Relaxed structures from a DFT study of interstitial C at the Σ3 (111)[1-10] symmetric tilt grain boundary in bcc Mo; one C atom per 0.17 nm² of boundary, pulled along its normal at 0 K with the lateral lattice held, 30-site bicrystal 4.5 Å across at its narrowest with boundaries 14 Å apart

They can include metastable forms, forms that only their symmetry keeps from distorting, and reference structures, such as a clean host or a free molecule. Many lattices were held, and may come from another functional. Learned potentials proposed many of the starting structures, and made any amorphous part.

A periodic cell (2 C and 30 Mo atoms), relaxed in RPBE with the lattice held, which leaves a tensile stress of 26.3 GPa along z:
32
Lattice="4.4933 0 0 2.2466 3.8913 0 0 0 31.4103" pbc="T T T"
Mo 3.365 2.231 0.003
C 5.612 2.267 0.006
Mo 1.118 0.634 1.429
Mo 5.611 3.225 2.128
Mo 3.365 1.934 3.314
Mo 1.118 0.648 4.292
Mo 5.611 3.242 5.338
Mo 3.364 1.94 6.317
Mo 1.118 0.641 7.37
Mo 5.611 3.238 8.345
Mo 3.364 1.938 9.399
Mo 1.117 0.637 10.377
Mo 5.611 3.23 11.423
Mo 3.364 1.945 12.401
Mo 1.117 0.653 13.586
Mo 5.611 3.244 14.287
C 1.117 1.612 15.71
Mo 3.364 1.648 15.711
Mo 5.611 3.244 17.134
Mo 1.118 0.652 17.835
Mo 3.364 1.945 19.019
Mo 5.611 3.229 19.999
Mo 1.118 0.637 21.043
Mo 3.364 1.938 22.022
Mo 5.611 3.238 23.075
Mo 1.117 0.641 24.051
Mo 3.365 1.941 25.103
Mo 5.611 3.241 26.082
Mo 1.118 0.649 27.126
Mo 3.365 1.933 28.106
Mo 5.611 3.227 29.287
Mo 1.118 0.636 29.991

A periodic cell (2 C and 30 Mo atoms), relaxed in RPBE with the lattice held, which leaves a tensile stress of 29.9 GPa along z:
32
Lattice="4.4933 0 0 2.2466 3.8913 0 0 0 32.2516" pbc="T T T"
C 5.611 2.242 0.01
Mo 3.364 2.271 0
Mo 1.117 0.628 1.46
Mo 5.611 3.22 2.187
Mo 3.364 1.925 3.408
Mo 1.118 0.645 4.401
Mo 5.61 3.235 5.483
Mo 3.363 1.936 6.482
Mo 1.116 0.635 7.572
Mo 5.609 3.234 8.563
Mo 3.362 1.934 9.652
Mo 1.115 0.635 10.652
Mo 5.608 3.225 11.73
Mo 3.361 1.946 12.726
Mo 1.114 0.645 13.933
Mo 5.607 3.239 14.675
C 1.113 1.636 16.136
Mo 3.36 1.606 16.125
Mo 5.606 3.25 17.587
Mo 1.113 0.658 18.315
Mo 3.36 1.954 19.535
Mo 5.606 3.234 20.528
Mo 1.114 0.644 21.609
Mo 3.361 1.943 22.608
Mo 5.607 3.243 23.699
Mo 1.115 0.644 24.689
Mo 3.362 1.945 25.779
Mo 5.609 3.243 26.779
Mo 1.115 0.653 27.856
Mo 3.363 1.933 28.852
Mo 5.609 3.233 30.059
Mo 1.117 0.639 30.8

A periodic cell (2 C and 30 Mo atoms), relaxed in RPBE with the lattice held, which leaves a tensile stress of 30.1 GPa along z:
32
Lattice="4.4933 0 0 2.2466 3.8913 0 0 0 33.093" pbc="T T T"
C 5.617 2.044 0.29
Mo 1.126 0.368 1.566
Mo 5.619 2.957 2.305
Mo 3.373 1.68 3.668
Mo 1.126 0.395 4.597
Mo 5.62 2.998 5.71
Mo 3.373 1.688 6.7
Mo 1.127 0.388 7.784
Mo 5.62 2.994 8.793
Mo 3.373 1.682 9.85
Mo 1.126 0.41 10.885
Mo 5.62 2.969 11.91
Mo 3.373 1.738 12.975
Mo 1.125 0.357 13.977
Mo 5.619 3.07 15.09
Mo 3.373 1.513 16.337
C 1.124 1.841 16.836
Mo 5.615 3.515 18.114
Mo 1.121 0.927 18.854
Mo 3.367 2.206 20.208
Mo 5.614 3.491 21.141
Mo 1.121 0.889 22.249
Mo 3.367 2.199 23.243
Mo 5.614 3.5 24.322
Mo 1.121 0.894 25.334
Mo 3.368 2.206 26.388
Mo 5.614 3.479 27.426
Mo 1.121 0.921 28.448
Mo 3.369 2.152 29.516
Mo 5.616 3.532 30.514
Mo 1.122 0.82 31.634
Mo 3.369 2.376 32.873

A periodic cell (2 C and 30 Mo atoms), relaxed in RPBE with the lattice held, which leaves a tensile stress of 32.4 GPa along z:
32
Lattice="4.4933 0 0 2.2466 3.8913 0 0 0 33.9343" pbc="T T T"
C 5.609 2.008 0.329
Mo 1.134 0.315 1.587
Mo 5.628 2.909 2.346
Mo 3.382 1.637 3.8
Mo 1.134 0.346 4.723
Mo 5.626 2.953 5.875
Mo 3.379 1.641 6.871
Mo 1.132 0.34 7.983
Mo 5.624 2.949 9.011
Mo 3.378 1.636 10.09
Mo 1.13 0.367 11.145
Mo 5.624 2.92 12.19
Mo 3.376 1.695 13.284
Mo 1.129 0.313 14.28
Mo 5.622 3.043 15.5
Mo 3.376 1.499 16.688
C 1.122 1.884 17.294
Mo 5.606 3.575 18.554
Mo 1.112 0.981 19.311
Mo 3.356 2.254 20.767
Mo 5.603 3.544 21.69
Mo 1.109 0.937 22.842
Mo 3.356 2.249 23.838
Mo 5.602 3.55 24.95
Mo 1.109 0.942 25.978
Mo 3.355 2.255 27.056
Mo 5.6 3.525 28.112
Mo 1.106 0.971 29.156
Mo 3.352 2.198 30.252
Mo 5.6 3.579 31.246
Mo 1.102 0.851 32.468
Mo 3.343 2.393 33.65

A periodic cell (2 C and 30 Mo atoms), relaxed in RPBE with the lattice held, which leaves a tensile stress of 33.4 GPa along z:
32
Lattice="4.4933 0 0 2.2466 3.8913 0 0 0 34.355" pbc="T T T"
C 5.364 2.087 0.528
Mo 1.484 0.128 1.531
Mo 6.064 2.744 2.474
Mo 3.831 1.432 3.851
Mo 1.6 0.161 4.789
Mo 6.072 2.749 5.933
Mo 3.83 1.451 6.949
Mo 1.584 0.149 8.053
Mo 6.079 2.75 9.116
Mo 3.827 1.45 10.181
Mo 1.586 0.155 11.284
Mo 1.589 2.745 12.301
Mo 3.831 1.471 13.444
Mo 1.569 0.146 14.383
Mo 1.589 2.738 15.757
Mo 3.861 1.356 16.702
C 1.372 1.804 17.706
Mo 5.249 3.765 18.707
Mo 0.669 1.149 19.652
Mo 2.903 2.46 21.029
Mo 5.133 3.732 21.967
Mo 0.662 1.143 23.111
Mo 2.903 2.441 24.127
Mo 5.149 3.742 25.231
Mo 5.148 1.142 26.295
Mo 2.906 2.441 27.36
Mo 5.148 3.737 28.463
Mo 5.145 1.145 29.48
Mo 2.904 2.42 30.623
Mo 5.165 3.744 31.562
Mo 5.145 1.153 32.936
Mo 2.874 2.535 33.881

A periodic cell (2 C and 30 Mo atoms), relaxed in RPBE with the lattice held, which leaves a tensile stress of 33.8 GPa along z:
32
Lattice="4.4933 0 0 2.2466 3.8913 0 0 0 34.5653" pbc="T T T"
C 5.365 2.092 0.533
Mo 1.482 0.128 1.543
Mo 6.06 2.746 2.478
Mo 3.836 1.437 3.89
Mo 1.604 0.164 4.826
Mo 6.077 2.753 5.98
Mo 3.835 1.455 6.998
Mo 1.59 0.152 8.109
Mo 1.59 2.752 9.177
Mo 3.832 1.453 10.245
Mo 1.59 0.156 11.355
Mo 1.594 2.748 12.374
Mo 3.834 1.471 13.526
Mo 1.574 0.15 14.464
Mo 1.593 2.731 15.872
Mo 3.862 1.35 16.81
C 1.369 1.807 17.821
Mo 5.254 3.769 18.829
Mo 0.675 1.152 19.769
Mo 2.899 2.462 21.173
Mo 5.13 3.734 22.112
Mo 5.151 1.146 23.265
Mo 2.901 2.444 24.283
Mo 5.146 3.747 25.393
Mo 5.145 1.146 26.461
Mo 2.904 2.447 27.531
Mo 5.146 3.742 28.638
Mo 5.144 1.151 29.658
Mo 2.903 2.427 30.809
Mo 5.165 3.751 31.752
Mo 5.143 1.164 33.147
Mo 2.872 2.548 34.09

A periodic cell (30 Mo atoms), relaxed in r2SCAN with the lattice held, which leaves a compressive stress of 0.2 GPa along z:
30
Lattice="4.4621 0 0 2.2311 3.8643 0 0 0 27.8502" pbc="T T T"
Mo 3.347 1.934 0.013
Mo 1.058 0.772 1.229
Mo 5.522 3.34 1.925
Mo 3.287 2.063 2.868
Mo 1.059 0.768 3.802
Mo 5.518 3.353 4.695
Mo 3.287 2.063 5.595
Mo 1.056 0.774 6.523
Mo 5.519 3.35 7.427
Mo 3.287 2.063 8.356
Mo 1.055 0.775 9.256
Mo 5.521 3.343 10.148
Mo 3.287 2.062 11.083
Mo 1.061 0.764 12.026
Mo 5.52 3.347 12.72
Mo 3.344 1.931 13.939
Mo 5.633 3.094 15.154
Mo 1.168 0.526 15.851
Mo 3.403 1.803 16.793
Mo 5.631 3.097 17.727
Mo 1.172 0.513 18.62
Mo 3.404 1.803 19.52
Mo 5.634 3.092 20.448
Mo 1.172 0.516 21.352
Mo 3.404 1.802 22.281
Mo 5.636 3.09 23.181
Mo 1.17 0.522 24.073
Mo 3.403 1.803 25.007
Mo 5.629 3.101 25.951
Mo 1.171 0.518 26.646

A periodic cell (30 Mo atoms), relaxed in r2SCAN with the lattice held, which leaves a tensile stress of 8.7 GPa along z:
30
Lattice="4.4621 0 0 2.2311 3.8643 0 0 0 28.6857" pbc="T T T"
Mo 3.344 1.929 0.012
Mo 1.116 0.634 1.268
Mo 5.579 3.211 2.056
Mo 3.348 1.922 2.983
Mo 1.117 0.634 3.931
Mo 5.579 3.209 4.842
Mo 3.348 1.922 5.777
Mo 1.117 0.633 6.714
Mo 5.579 3.21 7.653
Mo 3.348 1.921 8.591
Mo 1.117 0.633 9.526
Mo 5.579 3.21 10.437
Mo 3.348 1.922 11.385
Mo 1.117 0.634 12.311
Mo 5.578 3.211 13.101
Mo 3.345 1.929 14.355
Mo 5.572 3.224 15.611
Mo 1.11 0.647 16.4
Mo 3.341 1.937 17.326
Mo 5.572 3.224 18.274
Mo 1.11 0.649 19.185
Mo 3.341 1.937 20.12
Mo 5.572 3.225 21.057
Mo 1.11 0.649 21.997
Mo 3.341 1.937 22.934
Mo 5.572 3.225 23.869
Mo 1.11 0.648 24.78
Mo 3.341 1.936 25.728
Mo 5.572 3.223 26.654
Mo 1.11 0.647 27.444

A periodic cell (30 Mo atoms), relaxed in r2SCAN with the lattice held, which leaves a tensile stress of 16.4 GPa along z:
30
Lattice="4.4621 0 0 2.2311 3.8643 0 0 0 29.5212" pbc="T T T"
Mo 3.345 1.936 0.012
Mo 1.115 0.648 1.297
Mo 5.576 3.224 2.154
Mo 3.346 1.936 3.097
Mo 1.114 0.648 4.053
Mo 5.577 3.224 4.996
Mo 3.345 1.936 5.953
Mo 1.114 0.648 6.909
Mo 5.576 3.224 7.874
Mo 3.345 1.936 8.83
Mo 1.114 0.648 9.787
Mo 5.576 3.224 10.73
Mo 3.345 1.937 11.686
Mo 1.114 0.648 12.629
Mo 5.576 3.225 13.486
Mo 3.346 1.936 14.771
Mo 5.577 3.224 16.059
Mo 1.114 0.647 16.915
Mo 3.346 1.935 17.859
Mo 5.577 3.223 18.814
Mo 1.114 0.647 19.757
Mo 3.345 1.935 20.714
Mo 5.576 3.223 21.669
Mo 1.114 0.647 22.635
Mo 3.345 1.935 23.591
Mo 5.576 3.223 24.548
Mo 1.114 0.647 25.491
Mo 3.345 1.935 26.446
Mo 5.576 3.223 27.39
Mo 1.114 0.647 28.245

A periodic cell (30 Mo atoms), relaxed in r2SCAN with the lattice held, which leaves a tensile stress of 22.6 GPa along z:
30
Lattice="4.4621 0 0 2.2311 3.8643 0 0 0 30.3567" pbc="T T T"
Mo 3.349 1.938 0.009
Mo 1.117 0.651 1.329
Mo 5.579 3.228 2.24
Mo 3.348 1.939 3.217
Mo 1.117 0.651 4.176
Mo 5.579 3.228 5.157
Mo 3.348 1.939 6.126
Mo 1.117 0.651 7.11
Mo 5.579 3.227 8.09
Mo 3.348 1.94 9.074
Mo 1.117 0.651 10.042
Mo 5.579 3.227 11.023
Mo 3.348 1.938 11.983
Mo 1.117 0.652 12.959
Mo 5.579 3.227 13.872
Mo 3.348 1.938 15.188
Mo 5.579 3.224 16.506
Mo 1.117 0.648 17.418
Mo 3.348 1.937 18.394
Mo 5.579 3.225 19.354
Mo 1.117 0.648 20.334
Mo 3.348 1.937 21.303
Mo 5.579 3.225 22.287
Mo 1.117 0.649 23.268
Mo 3.348 1.936 24.251
Mo 5.579 3.225 25.22
Mo 1.117 0.648 26.2
Mo 3.348 1.937 27.161
Mo 5.579 3.225 28.137
Mo 1.118 0.649 29.051

A periodic cell (30 Mo atoms), relaxed in r2SCAN with the lattice held, which leaves a tensile stress of 27.7 GPa along z:
30
Lattice="4.4621 0 0 2.2311 3.8643 0 0 0 31.1922" pbc="T T T"
Mo 3.349 1.936 0.007
Mo 1.119 0.648 1.357
Mo 5.581 3.224 2.326
Mo 3.35 1.937 3.329
Mo 1.119 0.648 4.303
Mo 5.581 3.224 5.312
Mo 3.35 1.936 6.296
Mo 1.119 0.648 7.308
Mo 5.581 3.224 8.303
Mo 3.35 1.937 9.315
Mo 1.119 0.648 10.3
Mo 5.581 3.224 11.309
Mo 3.35 1.937 12.283
Mo 1.119 0.648 13.285
Mo 5.581 3.224 14.255
Mo 3.351 1.935 15.604
Mo 5.583 3.224 16.952
Mo 1.12 0.648 17.922
Mo 3.351 1.936 18.924
Mo 5.582 3.224 19.899
Mo 1.119 0.647 20.907
Mo 3.351 1.935 21.892
Mo 5.582 3.223 22.904
Mo 1.12 0.647 23.899
Mo 3.35 1.936 24.911
Mo 5.581 3.223 25.896
Mo 1.119 0.647 26.904
Mo 3.35 1.936 27.879
Mo 5.581 3.223 28.881
Mo 1.119 0.648 29.851

A periodic cell (30 Mo atoms), relaxed in r2SCAN with the lattice held, which leaves a tensile stress of 31.8 GPa along z:
30
Lattice="4.4621 0 0 2.2311 3.8643 0 0 0 32.0277" pbc="T T T"
Mo 3.346 1.931 0.003
Mo 1.117 0.646 1.383
Mo 5.58 3.222 2.406
Mo 3.349 1.934 3.431
Mo 1.117 0.646 4.424
Mo 5.58 3.222 5.458
Mo 3.349 1.934 6.463
Mo 1.118 0.645 7.503
Mo 5.58 3.222 8.518
Mo 3.349 1.934 9.558
Mo 1.118 0.646 10.563
Mo 5.58 3.222 11.596
Mo 3.349 1.934 12.589
Mo 1.118 0.645 13.613
Mo 5.58 3.223 14.638
Mo 3.352 1.935 16.015
Mo 5.581 3.223 17.397
Mo 1.118 0.645 18.42
Mo 3.35 1.934 19.445
Mo 5.581 3.222 20.437
Mo 1.118 0.646 21.471
Mo 3.35 1.934 22.476
Mo 5.58 3.222 23.516
Mo 1.118 0.645 24.532
Mo 3.349 1.934 25.572
Mo 5.58 3.222 26.577
Mo 1.118 0.646 27.61
Mo 3.349 1.934 28.603
Mo 5.581 3.222 29.628
Mo 1.117 0.646 30.652

A periodic cell (30 Mo atoms), relaxed in r2SCAN with the lattice held, which leaves a tensile stress of 35.0 GPa along z:
30
Lattice="4.4621 0 0 2.2311 3.8643 0 0 0 32.8632" pbc="T T T"
Mo 3.346 1.927 0.006
Mo 1.118 0.642 1.414
Mo 5.58 3.219 2.486
Mo 3.348 1.93 3.534
Mo 1.117 0.642 4.546
Mo 5.58 3.219 5.606
Mo 3.348 1.931 6.631
Mo 1.118 0.643 7.701
Mo 5.579 3.219 8.739
Mo 3.349 1.931 9.809
Mo 1.117 0.643 10.835
Mo 5.58 3.219 11.895
Mo 3.349 1.931 12.907
Mo 1.118 0.643 13.955
Mo 5.58 3.219 15.028
Mo 3.345 1.932 16.435
Mo 5.581 3.219 17.846
Mo 1.119 0.643 18.917
Mo 3.35 1.931 19.965
Mo 5.581 3.219 20.977
Mo 1.119 0.642 22.037
Mo 3.35 1.931 23.063
Mo 5.581 3.219 24.133
Mo 1.119 0.642 25.171
Mo 3.35 1.93 26.241
Mo 5.581 3.219 27.267
Mo 1.119 0.642 28.326
Mo 3.35 1.93 29.339
Mo 5.581 3.219 30.387
Mo 1.119 0.642 31.459

A periodic cell (30 Mo atoms), relaxed in r2SCAN with the lattice held, which leaves a tensile stress of 37.5 GPa along z:
30
Lattice="4.4621 0 0 2.2311 3.8643 0 0 0 33.6987" pbc="T T T"
Mo 3.349 1.921 0.004
Mo 1.119 0.642 1.447
Mo 5.58 3.22 2.571
Mo 3.349 1.931 3.644
Mo 1.118 0.643 4.682
Mo 5.58 3.22 5.764
Mo 3.35 1.931 6.808
Mo 1.118 0.644 7.901
Mo 5.581 3.22 8.957
Mo 3.349 1.932 10.049
Mo 1.119 0.644 11.094
Mo 5.58 3.22 12.175
Mo 3.35 1.932 13.216
Mo 1.118 0.643 14.287
Mo 5.581 3.22 15.415
Mo 3.35 1.935 16.836
Mo 5.58 3.22 18.298
Mo 1.118 0.643 19.419
Mo 3.349 1.931 20.494
Mo 5.581 3.219 21.529
Mo 1.119 0.643 22.615
Mo 3.349 1.93 23.656
Mo 5.581 3.218 24.753
Mo 1.119 0.642 25.807
Mo 3.351 1.93 26.903
Mo 5.582 3.218 27.945
Mo 1.119 0.642 29.029
Mo 3.351 1.93 30.066
Mo 5.581 3.219 31.14
Mo 1.12 0.641 32.263

A periodic cell (30 Mo atoms), relaxed in r2SCAN with the lattice held, which leaves a tensile stress of 38.0 GPa along z:
30
Lattice="4.4621 0 0 2.2311 3.8643 0 0 0 33.9076" pbc="T T T"
Mo 3.334 1.913 -0.003
Mo 1.118 0.641 1.462
Mo 5.582 3.218 2.598
Mo 3.349 1.929 3.679
Mo 1.117 0.64 4.723
Mo 5.58 3.217 5.814
Mo 3.349 1.929 6.86
Mo 1.118 0.641 7.96
Mo 5.579 3.217 9.017
Mo 3.349 1.929 10.115
Mo 1.117 0.641 11.164
Mo 5.58 3.217 12.25
Mo 3.349 1.929 13.299
Mo 1.117 0.641 14.377
Mo 5.58 3.217 15.519
Mo 3.35 1.934 16.938
Mo 5.58 3.217 18.42
Mo 1.119 0.641 19.553
Mo 3.35 1.928 20.636
Mo 5.582 3.217 21.677
Mo 1.119 0.641 22.77
Mo 3.351 1.928 23.813
Mo 5.581 3.217 24.916
Mo 1.12 0.641 25.972
Mo 3.35 1.929 27.072
Mo 5.581 3.217 28.119
Mo 1.118 0.641 29.207
Mo 3.35 1.929 30.253
Mo 5.582 3.219 31.332
Mo 1.119 0.641 32.47

A periodic cell (30 Mo atoms), relaxed in PBEsol with the lattice held, which leaves a compressive stress of 0.5 GPa along z:
30
Lattice="4.4291 0 0 2.2146 3.8357 0 0 0 27.6444" pbc="T T T"
Mo 3.319 1.916 0.003
Mo 1.102 0.64 1.22
Mo 5.532 3.197 1.899
Mo 3.317 1.919 2.838
Mo 1.102 0.64 3.769
Mo 5.531 3.198 4.651
Mo 3.317 1.919 5.544
Mo 1.102 0.641 6.467
Mo 5.531 3.198 7.362
Mo 3.316 1.919 8.284
Mo 1.102 0.641 9.178
Mo 5.531 3.198 10.06
Mo 3.317 1.919 10.991
Mo 1.102 0.64 11.93
Mo 5.531 3.197 12.608
Mo 3.318 1.916 13.827
Mo 5.535 3.192 15.041
Mo 1.106 0.634 15.722
Mo 3.321 1.913 16.661
Mo 5.535 3.191 17.591
Mo 1.106 0.634 18.473
Mo 3.321 1.912 19.367
Mo 5.536 3.191 20.289
Mo 1.106 0.634 21.184
Mo 3.321 1.913 22.106
Mo 5.535 3.191 23
Mo 1.106 0.634 23.882
Mo 3.321 1.912 24.813
Mo 5.535 3.191 25.751
Mo 1.106 0.634 26.431

A periodic cell (30 Mo atoms), relaxed in PBEsol with the lattice held, which leaves a tensile stress of 9.5 GPa along z:
30
Lattice="4.4291 0 0 2.2146 3.8357 0 0 0 28.4737" pbc="T T T"
Mo 3.31 1.917 0.004
Mo 1.096 0.639 1.251
Mo 5.525 3.195 2.01
Mo 3.311 1.917 2.948
Mo 1.096 0.638 3.887
Mo 5.525 3.195 4.8
Mo 3.311 1.917 5.724
Mo 1.096 0.638 6.658
Mo 5.525 3.195 7.587
Mo 3.311 1.917 8.521
Mo 1.096 0.639 9.445
Mo 5.526 3.196 10.358
Mo 3.311 1.917 11.297
Mo 1.096 0.639 12.235
Mo 5.525 3.196 12.994
Mo 3.311 1.917 14.241
Mo 5.527 3.196 15.487
Mo 1.097 0.639 16.247
Mo 3.312 1.917 17.185
Mo 5.526 3.196 18.124
Mo 1.097 0.639 19.037
Mo 3.311 1.918 19.961
Mo 5.525 3.196 20.894
Mo 1.096 0.639 21.824
Mo 3.31 1.918 22.758
Mo 5.525 3.196 23.682
Mo 1.095 0.639 24.595
Mo 3.31 1.918 25.534
Mo 5.524 3.196 26.472
Mo 1.095 0.639 27.231

A periodic cell (30 Mo atoms), relaxed in PBEsol with the lattice held, which leaves a tensile stress of 17.4 GPa along z:
30
Lattice="4.4291 0 0 2.2146 3.8357 0 0 0 29.303" pbc="T T T"
Mo 3.31 1.917 0.007
Mo 1.095 0.638 1.285
Mo 5.524 3.195 2.117
Mo 3.31 1.916 3.064
Mo 1.095 0.638 4.012
Mo 5.524 3.195 4.953
Mo 3.31 1.916 5.902
Mo 1.095 0.638 6.852
Mo 5.524 3.195 7.812
Mo 3.309 1.916 8.761
Mo 1.094 0.637 9.711
Mo 5.524 3.195 10.651
Mo 3.309 1.916 11.6
Mo 1.094 0.637 12.547
Mo 5.524 3.194 13.379
Mo 3.31 1.916 14.657
Mo 5.526 3.195 15.936
Mo 1.097 0.638 16.768
Mo 3.311 1.916 17.716
Mo 5.526 3.195 18.664
Mo 1.096 0.638 19.604
Mo 3.311 1.916 20.554
Mo 5.525 3.195 21.504
Mo 1.097 0.638 22.463
Mo 3.311 1.917 23.413
Mo 5.526 3.195 24.363
Mo 1.096 0.638 25.303
Mo 3.311 1.917 26.251
Mo 5.526 3.196 27.199
Mo 1.096 0.638 28.03

A periodic cell (30 Mo atoms), relaxed in PBEsol with the lattice held, which leaves a tensile stress of 23.8 GPa along z:
30
Lattice="4.4291 0 0 2.2146 3.8357 0 0 0 30.1324" pbc="T T T"
Mo 3.308 1.914 -0.001
Mo 1.094 0.634 1.313
Mo 5.523 3.191 2.203
Mo 3.309 1.913 3.174
Mo 1.094 0.634 4.133
Mo 5.523 3.191 5.103
Mo 3.309 1.913 6.07
Mo 1.094 0.634 7.044
Mo 5.523 3.192 8.023
Mo 3.308 1.913 8.998
Mo 1.094 0.634 9.965
Mo 5.523 3.191 10.935
Mo 3.308 1.913 11.894
Mo 1.093 0.634 12.864
Mo 5.523 3.191 13.755
Mo 3.307 1.913 15.066
Mo 5.522 3.193 16.379
Mo 1.093 0.635 17.269
Mo 3.308 1.914 18.24
Mo 5.522 3.192 19.198
Mo 1.093 0.635 20.169
Mo 3.308 1.914 21.136
Mo 5.523 3.192 22.11
Mo 1.093 0.635 23.089
Mo 3.308 1.914 24.064
Mo 5.523 3.192 25.03
Mo 1.094 0.636 26
Mo 3.309 1.914 26.959
Mo 5.523 3.193 27.93
Mo 1.094 0.636 28.822

A periodic cell (30 Mo atoms), relaxed in PBEsol with the lattice held, which leaves a tensile stress of 28.9 GPa along z:
30
Lattice="4.4291 0 0 2.2146 3.8357 0 0 0 30.9617" pbc="T T T"
Mo 1.097 0.635 1.342
Mo 5.527 3.192 2.289
Mo 3.312 1.914 3.284
Mo 1.098 0.635 4.257
Mo 5.527 3.192 5.254
Mo 3.312 1.913 6.235
Mo 1.098 0.635 7.239
Mo 5.527 3.192 8.234
Mo 3.312 1.914 9.237
Mo 1.098 0.635 10.219
Mo 5.527 3.193 11.216
Mo 3.312 1.914 12.188
Mo 1.098 0.636 13.183
Mo 5.527 3.194 14.132
Mo 3.311 1.916 15.476
Mo 5.525 3.196 16.822
Mo 1.096 0.639 17.769
Mo 3.31 1.917 18.765
Mo 5.525 3.196 19.737
Mo 1.096 0.639 20.734
Mo 3.311 1.917 21.716
Mo 5.525 3.196 22.72
Mo 1.096 0.638 23.715
Mo 3.311 1.917 24.719
Mo 5.526 3.195 25.7
Mo 1.096 0.638 26.698
Mo 3.311 1.916 27.67
Mo 5.526 3.195 28.665
Mo 1.096 0.637 29.613
Mo 3.311 1.915 30.958

A periodic cell (30 Mo atoms), relaxed in PBEsol with the lattice held, which leaves a tensile stress of 33.2 GPa along z:
30
Lattice="4.4291 0 0 2.2146 3.8357 0 0 0 31.791" pbc="T T T"
Mo 1.099 0.632 1.369
Mo 5.527 3.189 2.373
Mo 3.313 1.911 3.39
Mo 1.098 0.632 4.379
Mo 5.527 3.19 5.401
Mo 3.313 1.911 6.4
Mo 1.098 0.633 7.432
Mo 5.527 3.19 8.445
Mo 3.312 1.912 9.477
Mo 1.098 0.633 10.477
Mo 5.527 3.19 11.499
Mo 3.312 1.912 12.488
Mo 1.097 0.633 13.505
Mo 5.527 3.19 14.509
Mo 3.315 1.909 15.885
Mo 5.527 3.189 17.264
Mo 1.097 0.632 18.268
Mo 3.313 1.91 19.285
Mo 5.527 3.189 20.274
Mo 1.099 0.632 21.295
Mo 3.313 1.91 22.295
Mo 5.527 3.189 23.327
Mo 1.099 0.632 24.34
Mo 3.313 1.91 25.372
Mo 5.528 3.189 26.372
Mo 1.099 0.631 27.394
Mo 3.313 1.91 28.383
Mo 5.528 3.188 29.4
Mo 1.099 0.632 30.405
Mo 3.315 1.911 31.78

A periodic cell (30 Mo atoms), relaxed in PBEsol with the lattice held, which leaves a tensile stress of 36.4 GPa along z:
30
Lattice="4.4291 0 0 2.2146 3.8357 0 0 0 32.6204" pbc="T T T"
Mo 1.096 0.628 1.398
Mo 5.524 3.187 2.457
Mo 3.31 1.908 3.493
Mo 1.095 0.63 4.505
Mo 5.525 3.186 5.55
Mo 3.311 1.908 6.569
Mo 1.096 0.63 7.63
Mo 5.525 3.187 8.66
Mo 3.31 1.908 9.721
Mo 1.096 0.63 10.741
Mo 5.525 3.187 11.786
Mo 3.311 1.909 12.797
Mo 1.095 0.629 13.834
Mo 5.525 3.188 14.892
Mo 3.31 1.907 16.3
Mo 5.524 3.186 17.708
Mo 1.096 0.63 18.766
Mo 3.31 1.907 19.803
Mo 5.525 3.186 20.814
Mo 1.095 0.628 21.861
Mo 3.31 1.908 22.879
Mo 5.525 3.186 23.94
Mo 1.095 0.629 24.971
Mo 3.31 1.907 26.033
Mo 5.525 3.186 27.051
Mo 1.096 0.628 28.098
Mo 3.31 1.907 29.107
Mo 5.525 3.185 30.145
Mo 1.095 0.628 31.202
Mo 3.309 1.908 32.616

A periodic cell (30 Mo atoms), relaxed in PBEsol with the lattice held, which leaves a tensile stress of 38.7 GPa along z:
30
Lattice="4.4291 0 0 2.2146 3.8357 0 0 0 33.4497" pbc="T T T"
Mo 1.093 0.627 1.429
Mo 5.525 3.182 2.539
Mo 3.309 1.905 3.602
Mo 1.094 0.626 4.642
Mo 5.524 3.184 5.713
Mo 3.309 1.904 6.748
Mo 1.095 0.626 7.831
Mo 5.524 3.183 8.874
Mo 3.309 1.905 9.956
Mo 1.095 0.627 10.993
Mo 5.523 3.184 12.062
Mo 3.309 1.905 13.103
Mo 1.093 0.626 14.165
Mo 5.523 3.184 15.278
Mo 3.313 1.917 16.693
Mo 5.52 3.184 18.157
Mo 1.088 0.626 19.265
Mo 3.304 1.905 20.33
Mo 5.518 3.185 21.365
Mo 1.089 0.627 22.44
Mo 3.304 1.905 23.471
Mo 5.518 3.184 24.558
Mo 1.09 0.627 25.6
Mo 3.305 1.905 26.686
Mo 5.519 3.184 27.718
Mo 1.09 0.627 28.791
Mo 3.306 1.906 29.828
Mo 5.522 3.183 30.892
Mo 1.091 0.627 32.001
Mo 3.297 1.911 33.439

A periodic cell (30 Mo atoms), relaxed in PBEsol with the lattice held, which leaves a tensile stress of 39.6 GPa along z:
30
Lattice="4.4291 0 0 2.2146 3.8357 0 0 0 33.8644" pbc="T T T"
Mo 1.097 0.626 1.442
Mo 5.525 3.183 2.579
Mo 3.312 1.904 3.657
Mo 1.096 0.625 4.71
Mo 5.526 3.183 5.796
Mo 3.311 1.904 6.835
Mo 1.096 0.626 7.928
Mo 5.525 3.182 8.974
Mo 3.31 1.904 10.067
Mo 1.096 0.624 11.107
Mo 5.524 3.182 12.192
Mo 3.31 1.903 13.246
Mo 1.095 0.625 14.324
Mo 5.525 3.181 15.462
Mo 3.311 1.898 16.904
Mo 5.524 3.181 18.374
Mo 1.094 0.624 19.511
Mo 3.309 1.902 20.59
Mo 5.524 3.181 21.643
Mo 1.095 0.624 22.73
Mo 3.309 1.902 23.769
Mo 5.524 3.181 24.863
Mo 1.094 0.624 25.908
Mo 3.309 1.903 27.001
Mo 5.523 3.181 28.041
Mo 1.095 0.625 29.126
Mo 3.309 1.903 30.18
Mo 5.523 3.182 31.259
Mo 1.096 0.625 32.397
Mo 3.311 1.907 33.846

A periodic cell (30 Mo atoms), relaxed in RPBE with the lattice held, which leaves a compressive stress of 0.7 GPa along z:
30
Lattice="4.4933 0 0 2.2466 3.8913 0 0 0 28.0449" pbc="T T T"
Mo 3.368 1.941 0.009
Mo 1.117 0.648 1.243
Mo 5.611 3.242 1.942
Mo 3.364 1.945 2.888
Mo 1.117 0.648 3.831
Mo 5.61 3.243 4.725
Mo 3.363 1.946 5.63
Mo 1.116 0.649 6.566
Mo 5.61 3.243 7.474
Mo 3.363 1.947 8.41
Mo 1.117 0.65 9.315
Mo 5.61 3.244 10.209
Mo 3.363 1.947 11.152
Mo 1.117 0.65 12.098
Mo 5.61 3.244 12.796
Mo 3.367 1.942 14.032
Mo 5.617 3.234 15.265
Mo 1.123 0.64 15.964
Mo 3.37 1.937 16.91
Mo 5.617 3.234 17.853
Mo 1.124 0.639 18.747
Mo 3.37 1.936 19.652
Mo 5.617 3.233 20.588
Mo 1.124 0.639 21.496
Mo 3.37 1.936 22.432
Mo 5.617 3.233 23.337
Mo 1.124 0.64 24.231
Mo 3.37 1.937 25.174
Mo 5.617 3.235 26.12
Mo 1.124 0.64 26.819
